Relaxed surfaces of HfLi4F8 (Pnma)

Miller indices refer to the conventional cell with roughly a = 9.6 Å, b = 9.6 Å, c = 5.6 Å. A slab's termination, or an adsorbate's site, needn't be the most stable one. Unless it was free, the lattice is the bulk crystal's, which may come from another functional.

A (111) slab (96 F, 12 Hf and 48 Li atoms), relaxed in r2SCAN:
156
Lattice="11.0345 0 0 2.866 10.6925 0 0 0 28.2933" pbc="T T F"
F 7.756 4.729 7.463
F 3.289 9.771 7.675
Li 6.644 6.081 7.793
F 5.809 8.838 7.944
F 4.083 3.677 7.984
Li 9.354 4.6 8.293
Li 3.08 5.22 8.336
F 4.879 6.464 8.288
F 3.462 1.19 8.426
Li 7.189 3.275 8.395
F 2.531 7.165 8.388
F 6.067 1.822 8.636
F 1.302 4.824 8.669
Li 12.975 10.51 8.691
F 8.613 9.434 8.784
Hf 4.108 8.355 8.856
Li 6.844 10.171 8.902
F 8.963 2.933 9.071
Li 1.769 1.131 9.249
Li 11.894 6.512 9.222
F 7.408 6.905 9.237
F 9.756 6.002 9.401
F 10.908 8.171 9.409
F 8.582 0.381 9.55
Hf 4.43 2.626 9.644
Li 6.672 0.412 9.811
F 10.961 1.133 9.771
F 6.082 4.02 9.775
Hf 8.966 7.883 10.022
F 2.52 9.135 10.015
F 4.877 10.029 9.984
F 2.486 2.493 10.253
F 3.673 4.694 10.253
Li 5.329 5.75 10.288
Li 1.589 4.153 10.355
F 4.799 0.694 10.484
F 4.73 7.544 10.594
Li 11.744 9.345 10.727
Hf 9.337 2.013 10.878
F 10.924 3.366 10.906
F 11.969 5.89 11.106
F 7.376 8.688 11.068
F 7.365 1.826 11.184
Li 10.077 5.151 11.211
F 9.745 9.504 11.203
Li 3.361 10.479 11.205
F 8.562 4.003 11.416
F 4.794 2.901 11.71
Li 6.696 3.633 11.666
F 9.438 6.979 11.742
F 9.662 0.151 11.791
Li 5.61 8.714 11.81
F 5.769 5.325 12.131
Li 7.905 10.341 12.074
Li 3.848 4.597 12.178
F 11.965 8.12 12.23
F 1.191 1.264 12.349
F 2.055 4.224 12.68
F 3.22 6.455 12.678
Li 11.564 3.081 12.802
F 3.759 9.483 12.752
F 9.663 2.372 12.922
Li 10.11 8.451 12.866
F 6.159 10.213 13.025
F 10.703 4.866 13.082
Hf 12.296 6.231 13.141
F 5.773 7.514 13.288
F 5.94 0.698 13.388
Li 12.743 9.647 13.368
Li 8.895 4.197 13.473
Li 5.095 2.405 13.616
F 6.836 3.64 13.686
F 7.993 5.872 13.777
Li 3.887 7.897 13.847
F 8.544 8.911 13.851
Hf 1.718 0.406 14.105
F 4.44 4.283 14.083
F 10.937 9.691 14.091
F 3.299 1.776 14.211
Hf 6.022 5.653 14.188
F 10.702 7.061 14.202
F 13.096 7.84 14.442
Li 6.718 8.854 14.446
F 10.78 0.187 14.516
F 0.903 2.419 14.608
Li 2.645 3.654 14.678
Li 9.879 1.862 14.82
F 1.799 5.361 14.905
Li 8.896 7.105 14.926
F 4.832 9.238 15.005
F 8.071 1.193 15.211
Hf 9.344 10.521 15.152
F 4.447 6.539 15.268
F 9.11 3.687 15.371
Li 11.53 8.3 15.428
Li 7.21 2.978 15.492
F 6.847 7.269 15.542
F 5.685 1.835 15.614
F 7.386 10.296 15.616
F 6.548 4.795 15.944
Li 3.891 1.462 16.115
F 9.674 8.631 16.063
F 1.97 0.734 16.163
Li 2.7 6.41 16.22
F 9.112 5.908 16.502
Li 4.995 8.037 16.483
Li 1.043 2.426 16.627
F 2.945 3.158 16.583
F 12.202 9.773 16.551
F 10.212 2.056 16.877
Li 8.697 0.908 17.083
F 11.409 4.233 17.109
Li 7.245 6.273 17.089
F 11.895 7.248 17.09
F 6.805 0.169 17.187
F 3.23 8.064 17.225
F 7.85 2.693 17.387
Hf 9.436 4.046 17.416
Li 9.896 7.407 17.567
F 5.875 9.207 17.699
F 2.94 5.365 17.81
Li 6.15 1.906 17.939
Li 2.411 0.309 18.005
F 4.066 1.365 18.04
F 5.253 3.566 18.04
F 5.728 6.722 18.309
F 8.086 7.617 18.278
Hf 12.673 8.868 18.271
F 1.657 2.039 18.518
F 7.813 4.926 18.523
Li 12.102 5.647 18.482
Hf 3.309 3.433 18.649
F 10.192 5.678 18.743
F 9.018 0.057 18.892
F 10.731 8.58 18.884
Li 5.97 4.928 19.045
F 3.197 9.846 19.056
Li 9.746 10.24 19.071
F 9.811 3.126 19.222
Li 3.761 6.581 19.391
Hf 6.497 8.396 19.438
F 1.992 7.318 19.509
F 6.437 1.235 19.624
Li 8.664 6.241 19.602
F 1.673 4.237 19.657
Li 11.585 2.783 19.898
F 4.277 4.868 19.867
F 8.075 9.586 19.905
Li 4.659 0.838 19.958
Li 9.42 1.459 20
F 5.727 10.287 20.006
F 3.657 2.382 20.309
F 4.796 7.913 20.349
Li 3.962 10.67 20.501
F 7.316 6.98 20.618
F 11.018 1.33 20.831

A (111) slab (96 F, 12 Hf and 48 Li atoms), relaxed in r2SCAN:
156
Lattice="11.0345 0 0 2.866 10.6925 0 0 0 27.5952" pbc="T T F"
F 3.356 1.278 7.313
F 11.334 9.597 7.51
Li 9.558 9.275 7.568
F 7.066 5.87 7.659
F 5.93 0.297 7.797
Li 10.64 4.046 7.892
F 7.767 8.752 7.862
Li 6.07 7.427 8.007
F 5.399 9.37 8.047
F 6.376 3.396 8.177
Li 1.993 1.991 8.349
F 8.957 3.93 8.332
F 4.359 6.954 8.356
F 8.718 1.151 8.547
Hf 6.942 10.552 8.541
Li 3.568 8.52 8.737
Li 6.915 1.723 8.818
F 11.736 5.205 8.753
F 11.419 2.708 8.946
Li 4.689 3.397 8.984
F 13.771 10.242 9.022
F 12.564 8.018 9.136
Hf 7.387 4.859 9.334
Li 10.954 6.912 9.277
F 2.786 3.364 9.383
F 10.104 8.647 9.408
Hf 11.779 10.012 9.449
F 9.098 6.158 9.515
F 2.467 0.653 9.642
F 4.816 1.554 9.672
Li 9.495 2.502 9.668
F 6.694 6.917 9.915
F 5.444 4.74 9.986
Li 4.519 6.369 10.044
Li 8.377 7.968 9.981
F 7.684 2.941 10.262
F 7.551 9.729 10.266
Li 0.667 0.657 10.371
F 7.325 0.255 10.487
Hf 1.218 4.242 10.519
F 2.781 5.575 10.582
F 9.789 0.964 10.824
F 3.825 8.084 10.787
Li 3.33 1.959 10.854
F 10.294 3.99 10.851
Li 13.003 7.434 10.888
F 11.423 6.248 11.044
F 1.439 2.345 11.328
F 12.253 9.208 11.283
Li 5.654 0.181 11.43
F 7.711 5.133 11.426
Li 9.551 5.76 11.426
Li 7.927 1.76 11.748
Li 6.766 6.826 11.835
F 8.679 7.519 11.838
F 3.839 10.31 11.915
F 4.002 3.443 11.966
F 4.956 6.421 12.348
F 3.712 0.972 12.398
F 6.11 8.649 12.367
Li 12.932 10.603 12.438
Li 3.423 5.29 12.451
F 6.128 1.684 12.646
F 1.474 4.576 12.553
F 2.549 7.056 12.75
Hf 4.147 8.421 12.819
F 8.666 9.711 12.947
Li 1.672 1.133 13.006
F 8.804 2.899 13.019
Li 11.785 6.413 13.157
Li 7.915 4.572 13.28
F 8.521 0.428 13.444
F 9.749 5.837 13.373
F 10.899 8.067 13.462
Li 6.764 10.088 13.496
F 10.927 1.18 13.746
Hf 4.551 2.58 13.722
F 6.127 3.955 13.815
F 7.344 6.483 13.78
F 2.544 9.257 13.849
Hf 8.92 7.857 13.873
Li 6.707 0.35 14.099
F 2.572 2.371 14.133
F 3.722 4.601 14.222
F 4.951 10.01 14.151
Li 5.557 5.866 14.315
Li 1.686 4.025 14.438
F 4.805 0.727 14.648
F 4.667 7.539 14.576
Li 11.799 9.305 14.59
Hf 9.325 2.016 14.776
F 10.922 3.382 14.845
F 7.343 8.754 14.949
F 11.997 5.862 15.042
Li 10.048 5.148 15.144
F 7.361 1.789 15.228
F 8.515 4.017 15.248
F 9.759 9.465 15.197
Li 3.405 10.527 15.157
F 9.469 6.995 15.63
F 9.632 0.128 15.68
F 4.793 2.919 15.757
Li 6.705 3.612 15.76
Li 5.544 8.678 15.847
Li 3.92 4.678 16.169
F 5.76 5.305 16.169
Li 7.817 10.256 16.165
F 1.218 1.23 16.312
F 12.032 8.093 16.267
F 2.048 4.189 16.551
Li 11.502 3.004 16.708
F 3.177 6.448 16.744
Li 10.141 8.478 16.741
F 9.646 2.354 16.808
F 3.682 9.474 16.771
F 10.69 4.863 17.013
Hf 12.253 6.196 17.076
F 6.146 10.183 17.108
Li 12.804 9.78 17.225
F 5.92 0.708 17.33
F 5.787 7.497 17.333
Li 5.094 2.47 17.615
Li 8.952 4.069 17.551
F 8.028 5.698 17.609
F 6.777 3.52 17.68
Li 3.976 7.936 17.928
F 8.656 8.884 17.923
F 11.005 9.785 17.953
Hf 1.692 0.426 18.146
F 4.373 4.28 18.08
F 3.367 1.79 18.187
F 10.685 7.074 18.212
Li 2.517 3.526 18.318
Hf 6.084 5.579 18.261
F 0.908 2.419 18.459
F 10.735 0.196 18.573
Li 8.782 7.041 18.611
F 13.087 7.73 18.649
F 1.736 5.232 18.842
Li 6.556 8.715 18.777
Li 9.904 1.918 18.858
F 4.753 9.286 19.048
Hf 9.395 10.579 19.054
F 9.112 3.484 19.239
Li 11.479 8.447 19.246
F 4.515 6.508 19.263
F 7.095 7.042 19.418
F 8.072 1.068 19.548
Li 7.401 3.01 19.588
F 5.704 1.686 19.733
Li 2.831 6.391 19.703
F 7.541 10.141 19.799
F 6.405 4.567 19.936
Li 3.913 1.162 20.028
F 2.138 0.841 20.085
F 10.115 9.16 20.282

A (011) slab (96 F, 12 Hf and 48 Li atoms), relaxed in r2SCAN:
156
Lattice="9.494 0 0 0 11.07 0 0 0 30.0011" pbc="T T F"
F 5.267 1.156 7.671
F 8.974 6.691 7.671
Li 3.622 1.672 8.185
Li 1.125 7.207 8.185
F 1.818 5.44 8.337
F 2.929 10.975 8.337
Li 9.371 5.077 8.396
Li 4.87 10.612 8.396
Li 6.143 2.521 8.489
F 2.33 2.954 8.456
Li 8.098 8.056 8.489
F 2.417 8.489 8.456
F 0.317 0.369 8.869
F 4.43 5.904 8.869
F 9.175 3.302 9.022
F 5.066 8.837 9.022
F 4.565 3.085 9.317
F 0.182 8.62 9.317
F 6.862 4.399 9.4
F 7.379 9.934 9.4
Li 1.042 2.096 9.59
Hf 3.15 4.516 9.595
Li 3.705 7.631 9.59
Hf 1.597 10.051 9.595
F 7.163 1.878 9.848
F 7.078 7.413 9.848
Li 8.311 0.361 10.189
Li 5.93 5.896 10.189
F 9.206 5.395 10.333
F 5.035 10.93 10.333
F 2.243 0.707 10.648
F 2.504 6.242 10.648
Hf 8.127 3.611 10.788
Hf 6.114 9.146 10.788
F 1.839 3.728 10.861
F 2.908 9.263 10.861
Li 5.898 1.366 11.24
F 9.271 1.9 11.15
Li 8.343 6.901 11.24
F 4.97 7.435 11.15
F 4.418 4.757 11.256
F 0.329 10.292 11.256
Li 1.133 5.313 11.729
Li 3.614 10.848 11.729
F 7.154 5.364 11.775
F 7.087 10.899 11.775
F 6.643 2.936 11.99
F 7.598 8.471 11.99
Li 1.005 0.903 12.277
Li 3.742 6.438 12.277
F 9.192 4.022 12.525
F 5.049 9.557 12.525
F 4.6 1.102 12.673
F 0.147 6.637 12.673
Li 5.619 4.346 12.76
Li 8.622 9.881 12.76
F 2.038 2.218 13.193
F 2.709 7.753 13.193
F 2.178 5.298 13.376
F 2.569 10.833 13.376
Li 8.215 5.459 13.469
Li 6.026 10.994 13.469
F 9.333 0.364 13.837
F 4.908 5.899 13.837
F 4.538 3.23 13.918
F 0.209 8.765 13.918
Li 0.985 3.633 13.957
Li 3.762 9.168 13.957
Hf 3.492 1.505 14.422
F 6.792 1.53 14.365
Hf 1.255 7.04 14.422
F 7.449 7.065 14.365
F 6.962 4.598 14.579
F 7.279 10.133 14.579
Li 3.491 4.752 14.712
Li 1.256 10.287 14.712
F 0.16 5.306 14.867
F 4.587 10.841 14.867
F 9.334 2.55 15.134
F 4.907 8.085 15.134
Li 6.003 3.104 15.289
Li 8.238 8.639 15.289
F 2.532 3.258 15.422
F 2.215 8.793 15.422
F 2.045 0.791 15.636
Hf 8.239 0.816 15.579
F 2.702 6.326 15.636
Hf 6.002 6.351 15.579
Li 8.509 4.223 16.044
Li 5.732 9.758 16.044
F 4.956 4.626 16.083
F 9.285 10.161 16.083
F 4.586 1.957 16.164
F 0.161 7.492 16.164
Li 1.279 2.397 16.532
Li 3.468 7.932 16.532
F 7.316 2.558 16.625
F 6.925 8.093 16.625
F 6.785 0.103 16.808
F 7.456 5.638 16.808
Li 3.875 3.51 17.241
Li 0.872 9.045 17.241
F 9.347 1.219 17.328
F 4.894 6.754 17.328
F 0.302 3.833 17.476
F 4.445 9.368 17.476
Li 5.752 1.418 17.724
Li 8.489 6.953 17.724
F 2.851 4.92 18.011
F 1.896 10.455 18.011
F 2.34 2.492 18.226
F 2.407 8.027 18.226
Li 8.361 2.543 18.272
Li 5.88 8.078 18.272
F 5.076 3.099 18.745
F 9.165 8.634 18.745
Li 1.151 0.955 18.761
Li 3.596 6.49 18.761
F 4.524 0.421 18.851
F 0.223 5.956 18.851
F 7.655 4.128 19.141
F 6.586 9.663 19.141
Hf 1.367 4.245 19.213
Hf 3.38 9.78 19.213
F 6.99 1.614 19.353
F 7.251 7.149 19.353
F 0.288 2.461 19.669
F 4.459 7.996 19.669
Li 3.564 1.96 19.812
Li 1.183 7.495 19.812
F 2.416 0.443 20.153
F 2.331 5.978 20.153
Li 5.789 0.225 20.411
Hf 6.344 3.34 20.406
Li 8.452 5.76 20.411
Hf 7.897 8.875 20.406
F 2.632 3.457 20.601
F 2.115 8.992 20.601
F 4.929 4.771 20.684
F 9.312 10.306 20.684
F 0.319 4.554 20.979
F 4.428 10.089 20.979
F 5.064 1.952 21.132
F 9.177 7.487 21.132
F 7.164 4.902 21.545
Li 3.351 5.335 21.512
F 7.077 10.437 21.545
Li 1.396 10.87 21.512
Li 0.123 2.779 21.605
Li 4.624 8.314 21.605
F 7.676 2.416 21.664
F 6.565 7.951 21.664
Li 8.369 0.649 21.816
Li 5.872 6.184 21.816
F 0.52 1.165 22.33
F 4.227 6.7 22.33

A (010) slab (64 F, 8 Hf and 32 Li atoms), relaxed in r2SCAN with the first 58 atoms held:
104
Lattice="5.6236 0 0 0 9.494 0 0 0 33.8573" pbc="T T F"
Li 4.896 3.774 12.055
Li 3.539 8.521 12.055
Li 2.145 3.511 12.268
Li 0.666 8.258 12.268
F 0.712 2.237 12.474
F 2.1 6.984 12.474
F 3.524 2.51 13.178
F 4.912 7.257 13.178
Li 4.957 1.236 13.385
Li 3.478 5.983 13.385
Li 2.084 0.973 13.598
Li 0.728 5.72 13.598
F 4.801 4.551 13.939
F 3.635 9.298 13.939
F 2.231 4.529 13.978
F 0.581 9.276 13.978
F 2.125 2 15.21
F 4.949 2.012 15.21
Hf 3.535 3.46 15.21
F 0.687 6.747 15.21
F 3.487 6.759 15.21
Hf 4.9 8.207 15.21
F 2.231 4.529 16.442
F 0.581 9.276 16.442
F 4.801 4.551 16.481
F 3.635 9.298 16.481
Li 2.084 0.973 16.822
Li 0.728 5.72 16.822
Li 4.957 1.236 17.035
Li 3.478 5.983 17.035
F 3.524 2.51 17.242
F 4.912 7.257 17.242
F 0.712 2.237 17.946
F 2.1 6.984 17.946
Li 2.145 3.511 18.152
Li 0.666 8.258 18.152
Li 4.896 3.774 18.365
Li 3.539 8.521 18.365
F 1.989 0.196 18.706
F 5.043 0.218 18.746
F 0.823 4.943 18.706
F 3.393 4.965 18.746
Hf 0.723 1.287 19.978
F 2.137 2.735 19.978
F 4.937 2.747 19.978
Hf 2.088 6.034 19.978
F 0.675 7.482 19.978
F 3.498 7.494 19.978
F 1.989 0.196 21.249
F 5.043 0.218 21.209
F 0.823 4.943 21.249
F 3.393 4.965 21.209
Li 4.896 3.774 21.59
Li 3.539 8.521 21.59
Li 2.145 3.511 21.803
Li 0.666 8.258 21.803
F 0.712 2.237 22.009
F 2.1 6.984 22.009
F 3.817 2.991 7.709
F 4.618 7.738 7.709
Li 4.861 1.604 7.765
Li 3.574 6.351 7.765
F 0.769 2.302 8.462
F 2.043 7.049 8.462
Li 2.313 3.388 8.663
Li 0.499 8.135 8.663
Li 4.975 3.883 8.953
Li 3.46 8.63 8.953
F 4.927 0.381 9.139
F 3.508 5.128 9.139
F 1.834 0.099 9.174
F 0.978 4.846 9.174
Hf 0.735 1.298 10.428
Hf 2.077 6.045 10.428
F 2.215 2.673 10.476
F 4.954 2.777 10.464
F 0.596 7.42 10.476
F 3.481 7.524 10.464
F 5.05 0.205 11.631
F 3.385 4.952 11.631
F 1.992 0.192 11.713
F 0.82 4.939 11.713
F 3.491 2.497 22.674
F 4.945 7.244 22.674
Li 4.95 1.216 22.932
Li 3.485 5.963 22.932
Li 2.101 1.019 23.093
Li 0.71 5.766 23.093
F 4.817 4.533 23.412
F 3.618 9.28 23.412
F 2.197 4.519 23.596
F 0.615 9.266 23.596
F 4.891 1.89 24.718
Hf 3.613 3.425 24.718
F 3.544 6.637 24.718
Hf 4.822 8.172 24.718
F 2.277 1.852 24.855
F 0.535 6.599 24.855
Li 1.912 0.325 25.874
Li 0.9 5.072 25.874
F 4.957 4.167 25.983
F 3.479 8.914 25.983
F 2.403 4.094 26.153
F 0.409 8.841 26.153

A (110) slab (64 F, 8 Hf and 32 Li atoms), relaxed in r2SCAN:
104
Lattice="5.6236 0 0 0 13.4557 0 0 0 28.9855" pbc="T T F"
F 2.273 9.827 7.561
F 4.894 9.823 7.613
Li 2.101 8.104 8.344
F 2.334 12.454 8.311
Li 4.962 8.115 8.429
F 4.797 12.466 8.379
F 2.023 6.288 8.711
F 5.087 6.306 8.689
Hf 3.566 10.846 8.68
Li 3.459 0.415 9.028
Li 0.814 13.421 8.981
F 2.152 1.711 9.132
F 3.522 8.73 9.456
F 4.925 1.47 9.726
F 0.73 8.254 9.654
Li 0.789 2.71 9.871
Li 3.47 3.025 9.852
F 5.099 4.237 10.195
Hf 0.731 5.931 10.21
F 2 4.226 10.291
F 4.817 10.708 10.333
F 2.228 10.769 10.262
Li 2.135 8.798 10.807
F 0.691 13.13 10.865
F 3.513 13.13 10.865
Li 4.918 8.808 11.084
F 2.09 6.946 11.373
F 4.975 6.933 11.364
Li 0.727 11.285 11.38
F 0.588 2.341 11.74
F 3.647 2.4 11.717
Li 3.482 11.316 11.704
Hf 4.908 0.721 11.88
F 0.82 9.423 12.155
F 3.39 9.399 12.183
Li 2.056 3.518 12.294
Li 4.95 3.81 12.281
F 0.73 5.066 12.353
F 4.929 12.071 12.693
F 2.112 11.393 13.045
F 3.528 4.861 13.089
Li 2.108 6.199 13.164
Li 4.887 6.543 13.226
F 0.586 0.61 13.512
F 3.634 0.591 13.535
Hf 2.087 9.264 13.813
F 0.819 7.59 13.883
F 3.391 7.643 13.875
F 2.122 3.047 14.146
F 4.941 3.044 14.148
Li 0.663 12.131 14.054
Li 3.531 12.152 14.396
Li 2.092 1.187 14.59
F 0.683 10.295 14.838
F 3.502 10.292 14.84
Li 4.961 1.208 14.931
F 2.233 5.696 15.111
F 4.805 5.75 15.102
Hf 3.536 4.076 15.172
F 1.989 12.748 15.45
F 5.038 12.729 15.474
Li 0.737 6.796 15.76
Li 3.516 7.14 15.822
F 3.511 1.946 15.94
F 2.095 8.478 15.897
F 0.694 1.268 16.292
F 4.894 8.273 16.633
Li 0.673 9.53 16.705
Li 3.567 9.821 16.692
F 2.234 3.94 16.802
F 4.803 3.916 16.83
Hf 0.715 12.619 17.105
F 5.035 10.998 17.245
Li 2.142 2.023 17.282
F 1.976 10.939 17.268
Li 4.896 2.054 17.606
F 0.648 6.406 17.622
F 3.534 6.393 17.612
Li 0.706 4.532 17.901
F 2.111 0.209 18.121
F 4.932 0.21 18.121
Li 3.488 4.541 18.179
F 0.807 2.631 18.652
F 3.396 2.571 18.723
F 3.623 9.113 18.695
Hf 4.893 7.409 18.776
F 0.525 9.102 18.79
Li 2.154 10.315 19.134
Li 4.835 10.629 19.115
F 4.894 5.086 19.331
F 0.699 11.869 19.26
F 2.101 4.609 19.53
F 3.472 11.629 19.854
Li 2.165 12.924 19.957
Li 4.81 13.374 20.004
Hf 2.057 2.493 20.305
F 0.536 7.034 20.296
F 3.601 7.051 20.274
F 0.826 0.873 20.606
Li 0.662 5.224 20.557
Li 3.522 5.235 20.642
F 3.289 0.885 20.674
F 0.729 3.516 21.372
F 3.351 3.512 21.425
